Relaxed structures: P63/mmc C(0001) on C2/c Bi2Ti4O11(100)

21 cells of C(0001) on 2 of Bi2Ti4O11(100), with [11-20] along [010]; the film is strained by +3.2% and +0.4% in the plane and +0.4% along its normal. The learned potential PET-MAD placed the film on the substrate, for up to three pairs of terminations. DFT then relaxed up to 6 Å on each side of the interface, with the rest of the substrate held and the rest of the film rigid, and the same atoms of each slab alone.

The interface (Bi24C168O132Ti48), relaxed in r2SCAN+rVV10:
372
Lattice="-7.6026 0 0 -3.8013 -14.9409 0 0 0 50.4" pbc="T T F"
O -6.706 -2.852 6.596
O -2.905 -2.852 6.596
Bi -5.074 -1.427 6.71
Bi -1.272 -1.427 6.71
O -10.412 -14.912 7.388
O -6.611 -14.912 7.388
O -8.514 -5.375 7.817
O -4.712 -5.375 7.817
Bi -6.904 -3.908 8.408
Bi -3.102 -3.908 8.408
O -4.787 -2.402 8.575
O -0.985 -2.402 8.575
O -6.662 -7.19 8.997
O -2.86 -7.19 8.997
Ti -8.583 -6.703 9.078
Ti -4.782 -6.703 9.078
Ti -10.461 -14.447 9.15
Ti -6.66 -14.447 9.15
O -8.549 -14.665 9.307
O -4.747 -14.665 9.307
O -8.562 -8.615 9.903
O -4.761 -8.615 9.903
O -6.651 -1.141 10.141
O -2.85 -1.141 10.141
O -10.445 -12.895 10.165
O -6.644 -12.895 10.165
Ti -6.656 -8.72 10.42
Ti -2.855 -8.72 10.42
O -8.559 -5.651 10.5
O -4.758 -5.651 10.5
Ti -4.758 -1.339 10.474
Ti -0.956 -1.339 10.474
O -6.69 -10.383 11.178
O -2.889 -10.383 11.178
O -4.673 -3.033 11.203
O -0.872 -3.033 11.203
Ti -10.452 -12.126 11.777
Ti -6.651 -12.126 11.777
O -6.663 -7.778 11.916
O -2.862 -7.778 11.916
Ti -8.56 -4.631 12.035
Ti -4.759 -4.631 12.035
O -4.75 -0.46 12.036
O -0.948 -0.46 12.036
O -8.556 -12.378 12.212
O -4.755 -12.378 12.212
O -6.647 -4.819 12.377
O -2.846 -4.819 12.377
O -10.467 -13.753 13.215
O -6.665 -13.753 13.215
O -8.54 -6.282 13.215
O -4.739 -6.282 13.215
Ti -8.583 -14.024 13.324
Ti -4.782 -14.024 13.324
Ti -6.622 -6.554 13.324
Ti -2.821 -6.554 13.324
Bi -8.297 -9.51 13.779
Bi -4.496 -9.51 13.779
Bi -6.908 -2.039 13.779
Bi -3.107 -2.039 13.779
O -6.623 -10.967 13.869
O -2.821 -10.967 13.869
O -4.781 -3.496 13.869
O -0.98 -3.496 13.869
O -6.7 -8.119 14.55
O -2.899 -8.119 14.55
O -4.704 -0.648 14.55
O -0.902 -0.648 14.55
O -8.601 -13.111 15.119
O -4.8 -13.111 15.119
O -6.604 -5.641 15.119
O -2.803 -5.641 15.119
O -8.524 -10.264 15.8
O -4.722 -10.264 15.8
O -6.682 -2.793 15.8
O -2.881 -2.793 15.8
Bi -10.198 -11.721 15.889
Bi -6.397 -11.721 15.889
Bi -5.007 -4.25 15.889
Bi -1.206 -4.25 15.889
Ti -8.523 -14.676 16.344
Ti -4.722 -14.676 16.344
Ti -6.682 -7.206 16.344
Ti -2.881 -7.206 16.344
O -8.566 -7.478 16.453
O -4.765 -7.478 16.453
O -6.639 -0.007 16.453
O -2.838 -0.007 16.453
O -6.66 -8.946 17.324
O -2.859 -8.946 17.324
O -4.744 -1.475 17.324
O -0.942 -1.475 17.324
O -8.556 -13.394 17.703
O -4.754 -13.394 17.703
Ti -8.553 -9.14 17.688
Ti -4.751 -9.14 17.688
O -6.65 -5.923 17.703
O -2.848 -5.923 17.703
Ti -6.653 -1.669 17.688
Ti -2.851 -1.669 17.688
O -8.641 -10.812 18.479
O -4.84 -10.812 18.479
O -6.564 -3.342 18.479
O -2.763 -3.342 18.479
Ti -8.553 -12.484 19.27
Ti -4.751 -12.484 19.27
O -8.556 -8.23 19.255
O -4.754 -8.23 19.255
Ti -6.653 -5.014 19.27
Ti -2.851 -5.014 19.27
O -6.65 -0.76 19.255
O -2.848 -0.76 19.255
O -10.462 -12.678 19.634
O -6.66 -12.678 19.634
O -8.545 -5.208 19.634
O -4.744 -5.208 19.634
O -8.566 -14.146 20.505
O -4.765 -14.146 20.505
O -6.639 -6.676 20.505
O -2.838 -6.676 20.505
Ti -10.484 -14.418 20.614
Ti -6.682 -14.418 20.614
Ti -8.523 -6.948 20.614
Ti -4.722 -6.948 20.614
Bi -6.397 -9.903 21.068
Bi -2.595 -9.903 21.068
Bi -5.007 -2.433 21.068
Bi -1.206 -2.433 21.068
O -8.524 -11.361 21.158
O -4.722 -11.361 21.158
O -6.682 -3.89 21.158
O -2.881 -3.89 21.158
O -8.601 -8.513 21.839
O -4.8 -8.513 21.839
O -6.604 -1.042 21.839
O -2.803 -1.042 21.839
O -10.502 -13.505 22.409
O -6.7 -13.505 22.409
O -8.505 -6.035 22.409
O -4.704 -6.035 22.409
O -6.623 -10.657 23.089
O -2.821 -10.657 23.089
O -4.781 -3.187 23.089
O -0.98 -3.187 23.089
Bi -8.297 -12.114 23.179
Bi -4.496 -12.114 23.179
Bi -6.908 -4.644 23.179
Bi -3.107 -4.644 23.179
Ti -8.583 -7.6 23.634
Ti -4.782 -7.6 23.634
Ti -6.622 -0.129 23.634
Ti -2.821 -0.129 23.634
O -2.864 -7.854 23.708
O -6.665 -7.841 23.705
O -4.744 -0.379 23.838
O -0.951 -0.408 23.819
O -8.561 -9.322 24.587
O -4.762 -9.321 24.59
O -6.651 -1.836 24.683
O -2.854 -1.772 24.78
O -6.616 -13.627 24.871
Ti -6.653 -9.512 24.934
Ti -2.851 -9.515 24.91
O -10.493 -13.78 24.993
O -4.747 -6.378 25.05
O -8.555 -6.383 25.053
Ti -4.771 -2.04 25.185
Ti -0.942 -2.038 25.175
O -2.935 -11.168 25.647
O -6.74 -11.091 25.789
O -8.543 -3.78 25.788
O -4.714 -3.776 25.794
Ti -10.441 -12.782 26.497
Ti -6.628 -12.817 26.466
O -6.657 -8.49 26.47
O -2.855 -8.55 26.481
Ti -8.558 -5.444 26.549
Ti -4.759 -5.447 26.55
O -8.547 -13.04 26.796
O -4.876 -1.259 26.8
O -0.823 -1.253 26.787
O -4.742 -13.002 26.869
O -2.853 -5.556 27.066
O -6.66 -5.544 27.069
O -6.64 -14.507 27.477
Ti -8.508 -14.661 27.809
Ti -4.762 -14.668 27.821
O -10.439 -14.274 27.948
Ti -2.834 -7.452 27.892
Ti -6.638 -7.449 27.908
O -8.56 -6.96 27.984
O -4.758 -6.946 27.968
O -10.385 -11.623 28.236
O -6.674 -11.79 28.409
Bi -8.324 -10.286 28.546
Bi -4.528 -10.22 28.552
O -6.679 -8.792 29.156
O -2.966 -8.747 29.173
O -5.032 -14.318 29.578
O -8.245 -14.233 29.566
Bi -10.343 -12.754 30.059
Bi -6.576 -12.886 30.25
O -8.639 -11.368 30.319
O -4.527 -11.411 30.273
C -9.012 -6.114 33.237
C -6.474 -6.111 33.248
C -3.943 -6.109 33.241
C -7.743 -5.407 33.243
C -5.209 -5.403 33.247
C -2.675 -5.404 33.241
C -3.94 -14.651 33.343
C -9.007 -14.649 33.342
C -6.473 -14.65 33.331
C -9.011 -10.379 33.331
C -6.477 -10.373 33.325
C -3.941 -10.378 33.33
C -7.746 -9.672 33.306
C -5.207 -9.671 33.301
C -2.675 -9.674 33.308
C -7.739 -8.247 33.267
C -5.206 -8.244 33.268
C -2.673 -8.247 33.272
C -9.007 -7.542 33.254
C -6.473 -7.538 33.257
C -3.938 -7.536 33.26
C -7.736 -3.978 33.251
C -5.204 -3.976 33.252
C -2.671 -3.976 33.253
C -6.47 -3.269 33.263
C -3.937 -3.268 33.264
C -1.401 -3.272 33.261
C -6.479 -1.842 33.283
C -3.943 -1.841 33.286
C -1.409 -1.844 33.286
C -7.745 -1.136 33.298
C -5.212 -1.136 33.304
C -2.676 -1.135 33.298
C -10.275 -13.943 33.36
C -7.739 -13.94 33.358
C -5.207 -13.942 33.358
C -10.277 -12.511 33.373
C -7.739 -12.508 33.38
C -5.207 -12.513 33.374
C -9.008 -11.804 33.372
C -6.471 -11.799 33.367
C -3.942 -11.802 33.367
C -10.264 -13.979 36.718
C -7.729 -13.977 36.719
C -5.192 -13.978 36.716
C -8.997 -13.274 36.722
C -6.46 -13.273 36.721
C -3.927 -13.27 36.721
C -8.995 -11.847 36.72
C -6.463 -11.845 36.72
C -3.928 -11.842 36.718
C -10.262 -11.141 36.714
C -7.73 -11.137 36.718
C -5.197 -11.139 36.715
C -7.727 -9.71 36.707
C -5.191 -9.713 36.706
C -2.659 -9.713 36.707
C -8.995 -9.004 36.703
C -6.458 -9.007 36.699
C -3.926 -9.004 36.702
C -8.993 -7.576 36.691
C -6.459 -7.579 36.688
C -3.928 -7.576 36.69
C -7.725 -6.869 36.684
C -5.193 -6.868 36.684
C -2.659 -6.871 36.685
C -7.729 -5.442 36.681
C -5.194 -5.441 36.681
C -2.66 -5.443 36.678
C -6.461 -4.735 36.682
C -3.926 -4.735 36.68
C -1.394 -4.735 36.681
C -6.459 -3.308 36.687
C -3.926 -3.308 36.687
C -1.392 -3.306 36.688
C -7.726 -2.6 36.691
C -5.192 -2.599 36.689
C -2.66 -2.599 36.693
C -7.731 -1.172 36.701
C -5.197 -1.172 36.699
C -2.664 -1.172 36.701
C -6.464 -0.465 36.706
C -3.931 -0.464 36.707
C -1.397 -0.465 36.706
C -8.997 -14.721 40.069
C -6.463 -14.721 40.069
C -3.929 -14.721 40.069
C -10.265 -14.012 40.069
C -7.73 -14.012 40.069
C -5.196 -14.012 40.069
C -10.264 -12.586 40.069
C -7.73 -12.586 40.069
C -5.196 -12.586 40.069
C -8.998 -11.878 40.069
C -6.463 -11.878 40.069
C -3.929 -11.878 40.069
C -8.997 -10.452 40.069
C -6.463 -10.452 40.069
C -3.929 -10.452 40.069
C -7.73 -9.743 40.069
C -5.196 -9.743 40.069
C -2.662 -9.743 40.069
C -7.73 -8.318 40.069
C -5.196 -8.318 40.069
C -2.662 -8.318 40.069
C -8.998 -7.609 40.069
C -6.463 -7.609 40.069
C -3.929 -7.609 40.069
C -8.997 -6.183 40.069
C -6.463 -6.183 40.069
C -3.929 -6.183 40.069
C -7.73 -5.475 40.069
C -5.196 -5.475 40.069
C -2.662 -5.475 40.069
C -7.73 -4.049 40.069
C -5.196 -4.049 40.069
C -2.662 -4.049 40.069
C -6.463 -3.34 40.069
C -3.929 -3.34 40.069
C -1.395 -3.34 40.069
C -6.463 -1.914 40.069
C -3.929 -1.914 40.069
C -1.395 -1.914 40.069
C -7.73 -1.206 40.069
C -5.196 -1.206 40.069
C -2.662 -1.206 40.069
C -10.284 -14.086 43.605
C -7.75 -14.086 43.605
C -5.216 -14.086 43.605
C -9.017 -13.377 43.604
C -6.483 -13.377 43.604
C -3.949 -13.377 43.604
C -9.017 -11.951 43.605
C -6.483 -11.951 43.605
C -3.949 -11.951 43.605
C -10.284 -11.243 43.604
C -7.75 -11.243 43.604
C -5.216 -11.243 43.604
C -7.75 -9.817 43.605
C -5.216 -9.817 43.605
C -2.682 -9.817 43.605
C -9.017 -9.109 43.604
C -6.483 -9.109 43.604
C -3.949 -9.109 43.604
C -9.017 -7.683 43.605
C -6.483 -7.683 43.605
C -3.949 -7.683 43.605
C -7.75 -6.974 43.604
C -5.216 -6.974 43.604
C -2.682 -6.974 43.604
C -7.75 -5.548 43.605
C -5.216 -5.548 43.605
C -2.682 -5.548 43.605
C -6.483 -4.84 43.604
C -3.949 -4.84 43.604
C -1.415 -4.84 43.604
C -6.483 -3.414 43.605
C -3.949 -3.414 43.605
C -1.415 -3.414 43.605
C -7.75 -2.705 43.604
C -5.216 -2.705 43.604
C -2.682 -2.705 43.604
C -7.75 -1.279 43.605
C -5.216 -1.279 43.605
C -2.682 -1.279 43.605
C -6.483 -0.571 43.604
C -3.949 -0.571 43.604
C -1.415 -0.571 43.604

The strained slab of P63/mmc C(0001) alone (C168), relaxed in r2SCAN+rVV10:
168
Lattice="-7.6026 0 0 -3.8013 -14.9409 0 0 0 24" pbc="T T F"
C -8.96 -14.675 6.976
C -6.427 -14.677 6.977
C -3.897 -14.681 6.977
C -10.231 -13.974 6.977
C -7.693 -13.968 6.977
C -5.161 -13.968 6.976
C -10.233 -12.547 6.977
C -7.699 -12.54 6.975
C -5.159 -12.541 6.975
C -8.968 -11.837 6.978
C -6.429 -11.838 6.975
C -3.893 -11.832 6.976
C -8.962 -10.409 6.975
C -6.432 -10.411 6.978
C -3.894 -10.404 6.976
C -7.696 -9.7 6.977
C -5.165 -9.703 6.978
C -2.625 -9.7 6.974
C -7.695 -8.273 6.976
C -5.163 -8.276 6.975
C -2.631 -8.272 6.975
C -8.964 -7.57 6.976
C -6.428 -7.567 6.976
C -3.898 -7.565 6.976
C -8.964 -6.142 6.976
C -6.428 -6.139 6.975
C -3.889 -6.137 6.975
C -7.697 -5.436 6.976
C -5.159 -5.435 6.976
C -2.624 -5.427 6.977
C -7.694 -4.009 6.977
C -5.161 -4.008 6.978
C -2.627 -3.999 6.974
C -6.428 -3.301 6.978
C -3.896 -3.296 6.975
C -1.357 -3.299 6.975
C -6.427 -1.873 6.976
C -3.895 -1.868 6.975
C -1.36 -1.871 6.976
C -7.694 -1.167 6.977
C -5.162 -1.162 6.975
C -2.626 -1.163 6.977
C -10.216 -13.945 10.356
C -7.679 -13.944 10.357
C -5.147 -13.945 10.357
C -8.947 -13.24 10.356
C -6.413 -13.235 10.356
C -3.88 -13.237 10.356
C -8.951 -11.812 10.357
C -6.413 -11.807 10.357
C -3.881 -11.809 10.357
C -10.216 -11.102 10.357
C -7.684 -11.106 10.356
C -5.147 -11.1 10.356
C -7.677 -9.678 10.357
C -5.145 -9.672 10.357
C -2.614 -9.674 10.357
C -8.946 -8.974 10.357
C -6.412 -8.966 10.356
C -3.878 -8.964 10.356
C -8.95 -7.547 10.358
C -6.412 -7.538 10.357
C -3.879 -7.537 10.357
C -7.684 -6.839 10.357
C -5.146 -6.83 10.357
C -2.61 -6.833 10.357
C -7.681 -5.412 10.358
C -5.146 -5.402 10.358
C -2.613 -5.405 10.358
C -6.416 -4.701 10.357
C -3.879 -4.695 10.357
C -1.343 -4.702 10.357
C -6.414 -3.274 10.357
C -3.88 -3.268 10.357
C -1.344 -3.274 10.357
C -7.68 -2.566 10.356
C -5.149 -2.564 10.357
C -2.61 -2.566 10.356
C -7.683 -1.138 10.357
C -5.148 -1.137 10.357
C -2.615 -1.139 10.357
C -6.416 -0.431 10.356
C -3.881 -0.43 10.356
C -1.348 -0.431 10.356
C -8.95 -14.664 13.729
C -6.416 -14.664 13.729
C -3.882 -14.664 13.729
C -10.217 -13.956 13.729
C -7.683 -13.956 13.729
C -5.149 -13.956 13.729
C -10.217 -12.53 13.729
C -7.683 -12.53 13.729
C -5.149 -12.53 13.729
C -8.95 -11.821 13.729
C -6.416 -11.821 13.729
C -3.882 -11.821 13.729
C -8.95 -10.395 13.729
C -6.416 -10.395 13.729
C -3.882 -10.395 13.729
C -7.683 -9.687 13.729
C -5.149 -9.687 13.729
C -2.615 -9.687 13.729
C -7.683 -8.261 13.729
C -5.149 -8.261 13.729
C -2.615 -8.261 13.729
C -8.95 -7.552 13.729
C -6.416 -7.552 13.729
C -3.882 -7.552 13.729
C -8.95 -6.127 13.729
C -6.416 -6.127 13.729
C -3.882 -6.127 13.729
C -7.683 -5.418 13.729
C -5.149 -5.418 13.729
C -2.615 -5.418 13.729
C -7.683 -3.992 13.729
C -5.149 -3.992 13.729
C -2.615 -3.992 13.729
C -6.416 -3.284 13.729
C -3.882 -3.284 13.729
C -1.348 -3.284 13.729
C -6.416 -1.858 13.729
C -3.882 -1.858 13.729
C -1.348 -1.858 13.729
C -7.683 -1.149 13.729
C -5.149 -1.149 13.729
C -2.615 -1.149 13.729
C -10.237 -14.029 17.264
C -7.703 -14.029 17.264
C -5.169 -14.029 17.264
C -8.97 -13.321 17.263
C -6.436 -13.321 17.263
C -3.902 -13.321 17.263
C -8.97 -11.895 17.264
C -6.436 -11.895 17.264
C -3.902 -11.895 17.264
C -10.237 -11.186 17.263
C -7.703 -11.186 17.263
C -5.169 -11.186 17.263
C -7.703 -9.76 17.264
C -5.169 -9.76 17.264
C -2.635 -9.76 17.264
C -8.97 -9.052 17.263
C -6.436 -9.052 17.263
C -3.902 -9.052 17.263
C -8.97 -7.626 17.264
C -6.436 -7.626 17.264
C -3.902 -7.626 17.264
C -7.703 -6.918 17.263
C -5.169 -6.918 17.263
C -2.635 -6.918 17.263
C -7.703 -5.492 17.264
C -5.169 -5.492 17.264
C -2.635 -5.492 17.264
C -6.436 -4.783 17.263
C -3.902 -4.783 17.263
C -1.367 -4.783 17.263
C -6.436 -3.357 17.264
C -3.902 -3.357 17.264
C -1.367 -3.357 17.264
C -7.703 -2.649 17.263
C -5.169 -2.649 17.263
C -2.635 -2.649 17.263
C -7.703 -1.223 17.264
C -5.169 -1.223 17.264
C -2.635 -1.223 17.264
C -6.436 -0.514 17.263
C -3.902 -0.514 17.263
C -1.368 -0.514 17.263
